Relaxed crystal structures

LaBAs2 (I-42d), relaxed in r2SCAN:
{"group": "I-42d", "cell": {"a": 6.751, "c": 7.127}, "sites": [["La", "4a", 0, 0, 0], ["B", "4b", 0, 0, 0.5], ["As", "8d", 0.3577, 0.25, 0.125]]}

InBAs2 (I-42d), relaxed in r2SCAN:
{"group": "I-42d", "cell": {"a": 5.558, "c": 10.275}, "sites": [["In", "4a", 0, 0, 0], ["B", "4b", 0, 0, 0.5], ["As", "8d", 0.3265, 0.25, 0.125]]}

TlBAs2 (I-42d), relaxed in r2SCAN:
{"group": "I-42d", "cell": {"a": 5.638, "c": 10.289}, "sites": [["Tl", "4a", 0, 0, 0], ["B", "4b", 0, 0, 0.5], ["As", "8d", 0.3351, 0.25, 0.125]]}
